Relaxed structures from a DFT study of Ge on Al's site next to interstitial H in Al2O3 (R-3c)

They can include metastable forms, forms that only their symmetry keeps from distorting, and reference structures, such as a clean host or a free molecule. Many lattices were held, and may come from another functional. Learned potentials proposed many of the starting structures, and made any amorphous part.

A supercell with the defect (31 Al, 1 Ge, 1 H and 48 O atoms, charge -2), relaxed in r2SCAN:
81
Lattice="4.7596 8.2438 0 9.5191 0 0 4.7596 -2.7479 -8.6642" pbc="T T T"
Al 9.512 -0.015 -8.432
Al 11.916 4.123 -8.432
Al 16.649 4.136 -8.433
Ge 14.277 -0.001 -7.965
O 10.37 -1.407 -7.595
O 7.852 -0.109 -7.588
O 10.208 1.489 -7.572
O 12.826 2.733 -7.589
O 8.082 2.781 -7.573
O 10.266 3.976 -7.572
O 15.012 4.088 -7.596
O 12.692 5.564 -7.596
O 17.396 5.622 -7.589
O 5.851 -1.655 -7.53
O 12.299 -0.116 -7.53
O 15.166 1.773 -7.532
Al 14.278 5.496 -6.751
Al 7.191 1.401 -6.701
Al 11.849 1.407 -6.7
Al 9.516 5.437 -6.7
H 4.764 0.004 -6.434
Al 11.844 -1.375 -6.251
Al 9.519 2.748 -6.261
Al 14.304 2.796 -6.252
Al 7.168 -1.42 -6.25
O 3.973 -1.581 -5.37
O 8.808 -1.491 -5.416
O 6.523 0.108 -5.367
O 11.147 0.113 -5.36
O 8.619 1.39 -5.415
O 13.304 1.473 -5.368
O 11.146 2.646 -5.415
O 6.424 2.654 -5.361
O 8.794 4.207 -5.415
O 13.545 4.25 -5.417
O 10.988 5.476 -5.359
O 15.725 5.483 -5.416
Al 4.759 0.001 -4.698
Al 9.51 0.009 -4.554
Al 7.151 4.125 -4.554
Al 11.896 4.11 -4.554
Al 7.155 1.382 -4.057
Al 11.884 1.385 -4.057
Al 9.517 5.478 -4.057
Al 14.279 5.496 -4.101
O 3.303 0.004 -3.262
O 8.059 -0.05 -3.297
O 5.491 1.259 -3.261
O 10.234 1.254 -3.253
O 7.867 2.878 -3.253
O 12.671 2.885 -3.296
O 10.456 4.115 -3.253
O 7.825 5.412 -3.296
O 10.242 6.983 -3.261
O 5.67 4.132 -3.247
O 12.643 5.39 -3.246
O 15.003 6.968 -3.247
Al 4.764 2.743 -2.412
Al 7.141 6.877 -2.412
Al 11.892 6.869 -2.412
Al 9.52 2.748 -2.227
Al 4.759 0.001 -1.964
Al 9.509 -0.013 -1.948
Al 7.134 4.138 -1.948
Al 11.916 4.12 -1.948
O 8.654 1.383 -1.265
O 11.134 2.682 -1.262
O 8.771 4.178 -1.263
O 1.652 -0.134 -1.104
O 6.402 -0.117 -1.101
O 4.04 1.48 -1.101
O 6.199 2.759 -1.103
O 4.04 4.017 -1.084
O 6.4 5.611 -1.084
O 11.189 5.619 -1.104
O 8.598 6.88 -1.101
O 13.36 6.859 -1.083
Al 2.355 1.378 -0.27
Al 7.155 1.394 -0.271
Al 9.529 5.474 -0.271
Al 4.76 5.496 -0.234

A supercell with the defect (31 Al, 1 Ge, 1 H and 48 O atoms, charge -2), relaxed in HSE06:
81
Lattice="4.7596 8.2438 0 9.5191 0 0 4.7596 -2.7479 -8.6642" pbc="T T T"
Al 9.512 -0.015 -8.43
Al 11.916 4.123 -8.43
Al 16.649 4.136 -8.43
Ge 14.277 -0.001 -7.97
O 10.37 -1.408 -7.597
O 7.851 -0.109 -7.588
O 10.207 1.49 -7.572
O 12.826 2.732 -7.589
O 8.082 2.781 -7.572
O 10.266 3.975 -7.571
O 15.012 4.088 -7.597
O 12.692 5.564 -7.596
O 17.397 5.622 -7.588
O 5.852 -1.654 -7.53
O 12.299 -0.117 -7.529
O 15.164 1.774 -7.532
Al 14.279 5.496 -6.753
Al 7.191 1.402 -6.701
Al 11.848 1.407 -6.7
Al 9.517 5.437 -6.7
H 4.761 0.006 -6.441
Al 11.845 -1.374 -6.25
Al 9.519 2.748 -6.26
Al 14.305 2.795 -6.251
Al 7.167 -1.421 -6.249
O 3.977 -1.579 -5.371
O 8.808 -1.492 -5.416
O 6.519 0.109 -5.368
O 11.147 0.113 -5.359
O 8.618 1.39 -5.415
O 13.305 1.469 -5.368
O 11.147 2.644 -5.415
O 6.424 2.655 -5.36
O 8.795 4.209 -5.415
O 13.547 4.249 -5.417
O 10.989 5.475 -5.359
O 15.726 5.484 -5.416
Al 4.759 0.001 -4.694
Al 9.509 0.009 -4.555
Al 7.152 4.126 -4.555
Al 11.897 4.109 -4.555
Al 7.155 1.382 -4.055
Al 11.884 1.384 -4.055
Al 9.518 5.478 -4.055
Al 14.279 5.496 -4.1
O 8.057 -0.051 -3.298
O 3.303 0.004 -3.261
O 5.49 1.259 -3.26
O 10.233 1.253 -3.253
O 7.866 2.879 -3.253
O 12.673 2.884 -3.297
O 10.457 4.114 -3.253
O 7.825 5.413 -3.297
O 10.242 6.983 -3.26
O 5.67 4.133 -3.247
O 12.643 5.389 -3.246
O 15.002 6.968 -3.246
Al 4.765 2.744 -2.412
Al 7.14 6.878 -2.413
Al 11.891 6.868 -2.413
Al 9.52 2.748 -2.226
Al 4.759 0 -1.961
Al 9.507 -0.014 -1.948
Al 7.134 4.14 -1.948
Al 11.917 4.119 -1.948
O 8.653 1.383 -1.267
O 11.134 2.681 -1.264
O 8.771 4.179 -1.264
O 1.652 -0.134 -1.103
O 6.402 -0.118 -1.101
O 4.04 1.481 -1.101
O 6.199 2.759 -1.103
O 4.04 4.017 -1.083
O 6.4 5.612 -1.084
O 11.189 5.619 -1.104
O 8.597 6.881 -1.101
O 13.359 6.859 -1.083
Al 2.357 1.377 -0.272
Al 7.153 1.394 -0.272
Al 9.529 5.476 -0.272
Al 4.759 5.496 -0.235

A supercell with the defect (31 Al, 1 Ge, 1 H and 48 O atoms, charge -2), relaxed in PBEsol:
81
Lattice="4.7596 8.2438 0 9.5191 0 0 4.7596 -2.7479 -8.6642" pbc="T T T"
Al 9.513 -0.014 -8.429
Al 11.914 4.124 -8.429
Al 16.649 4.134 -8.429
Ge 14.277 -0.002 -7.995
O 10.373 -1.409 -7.599
O 7.852 -0.112 -7.586
O 10.208 1.491 -7.571
O 12.828 2.734 -7.588
O 8.082 2.78 -7.571
O 10.265 3.975 -7.57
O 15.008 4.086 -7.599
O 12.691 5.568 -7.598
O 17.393 5.623 -7.588
O 5.851 -1.659 -7.54
O 12.295 -0.113 -7.541
O 15.17 1.776 -7.544
Al 7.19 1.396 -6.701
Al 11.853 1.409 -6.701
Al 9.512 5.441 -6.701
Al 14.278 5.496 -6.75
H 4.765 0.007 -6.438
Al 11.846 -1.373 -6.251
Al 9.519 2.748 -6.258
Al 14.305 2.793 -6.252
Al 7.166 -1.419 -6.249
O 3.97 -1.585 -5.369
O 8.81 -1.492 -5.417
O 6.529 0.106 -5.364
O 11.151 0.115 -5.36
O 8.619 1.39 -5.412
O 13.302 1.479 -5.365
O 6.424 2.649 -5.362
O 11.146 2.646 -5.412
O 8.794 4.207 -5.412
O 13.545 4.252 -5.418
O 10.984 5.478 -5.359
O 15.724 5.482 -5.417
Al 4.759 0.001 -4.701
Al 9.511 0.008 -4.556
Al 7.15 4.125 -4.557
Al 11.897 4.111 -4.556
Al 7.158 1.381 -4.053
Al 11.884 1.387 -4.053
Al 9.516 5.477 -4.053
Al 14.279 5.496 -4.099
O 8.061 -0.05 -3.295
O 3.305 0.004 -3.264
O 5.489 1.258 -3.263
O 10.231 1.256 -3.25
O 7.869 2.88 -3.251
O 12.67 2.888 -3.293
O 10.455 4.111 -3.251
O 7.823 5.41 -3.294
O 10.241 6.985 -3.263
O 5.67 4.132 -3.248
O 12.642 5.389 -3.246
O 15.003 6.969 -3.247
Al 4.764 2.743 -2.414
Al 7.142 6.877 -2.414
Al 11.891 6.869 -2.414
Al 9.52 2.748 -2.236
Al 4.759 0 -1.963
Al 9.51 -0.014 -1.944
Al 7.133 4.138 -1.944
Al 11.916 4.121 -1.944
O 8.656 1.388 -1.259
O 11.128 2.681 -1.256
O 8.775 4.173 -1.256
O 1.654 -0.136 -1.105
O 6.402 -0.118 -1.102
O 4.04 1.481 -1.101
O 6.197 2.758 -1.105
O 4.04 4.016 -1.082
O 6.4 5.612 -1.083
O 11.19 5.622 -1.106
O 8.597 6.88 -1.101
O 13.359 6.859 -1.081
Al 2.36 1.374 -0.269
Al 7.15 1.392 -0.27
Al 9.529 5.479 -0.271
Al 4.759 5.496 -0.233

A supercell with the defect (31 Al, 1 Ge, 1 H and 48 O atoms, charge -2), relaxed in RPBE:
81
Lattice="4.7596 8.2438 0 9.5191 0 0 4.7596 -2.7479 -8.6642" pbc="T T T"
Al 9.513 -0.014 -8.429
Al 11.914 4.123 -8.429
Al 16.649 4.134 -8.43
Ge 14.277 -0.002 -7.996
O 10.369 -1.409 -7.599
O 7.853 -0.109 -7.588
O 10.209 1.487 -7.57
O 12.825 2.734 -7.589
O 8.079 2.781 -7.571
O 10.268 3.978 -7.57
O 15.011 4.09 -7.599
O 12.693 5.564 -7.598
O 17.396 5.62 -7.589
O 5.848 -1.662 -7.542
O 12.294 -0.109 -7.542
O 15.174 1.774 -7.545
Al 7.192 1.396 -6.701
Al 11.853 1.411 -6.7
Al 9.511 5.439 -6.701
Al 14.278 5.496 -6.749
H 4.764 0.007 -6.439
Al 7.165 -1.421 -6.25
Al 11.845 -1.372 -6.252
Al 9.519 2.748 -6.258
Al 14.306 2.793 -6.253
O 3.967 -1.583 -5.369
O 8.808 -1.488 -5.417
O 6.529 0.102 -5.365
O 11.149 0.111 -5.36
O 8.623 1.39 -5.412
O 13.306 1.481 -5.366
O 11.144 2.649 -5.411
O 6.422 2.653 -5.361
O 8.791 4.204 -5.412
O 13.543 4.248 -5.418
O 10.988 5.478 -5.359
O 15.728 5.482 -5.417
Al 4.76 0.001 -4.713
Al 9.511 0.008 -4.555
Al 7.15 4.124 -4.556
Al 11.896 4.111 -4.555
Al 7.157 1.381 -4.052
Al 11.884 1.386 -4.052
Al 9.517 5.477 -4.053
Al 14.279 5.496 -4.099
O 3.301 0.004 -3.265
O 8.058 -0.05 -3.293
O 5.491 1.261 -3.264
O 7.873 2.876 -3.25
O 12.671 2.884 -3.292
O 10.45 4.11 -3.25
O 7.826 5.413 -3.293
O 10.243 6.981 -3.265
O 10.233 1.26 -3.25
O 5.667 4.132 -3.247
O 12.644 5.392 -3.246
O 15.005 6.966 -3.246
Al 4.764 2.742 -2.414
Al 7.142 6.878 -2.414
Al 11.89 6.87 -2.414
Al 9.519 2.748 -2.232
Al 4.759 0.001 -1.968
Al 9.51 -0.014 -1.943
Al 7.133 4.137 -1.944
Al 11.915 4.121 -1.943
O 8.657 1.386 -1.254
O 11.129 2.683 -1.251
O 8.772 4.174 -1.251
O 1.652 -0.132 -1.105
O 6.4 -0.114 -1.102
O 4.038 1.477 -1.102
O 6.2 2.758 -1.105
O 4.038 4.02 -1.081
O 6.398 5.608 -1.082
O 11.187 5.619 -1.107
O 8.601 6.881 -1.102
O 13.363 6.86 -1.081
Al 2.36 1.374 -0.269
Al 7.15 1.392 -0.271
Al 9.529 5.479 -0.271
Al 4.759 5.496 -0.233
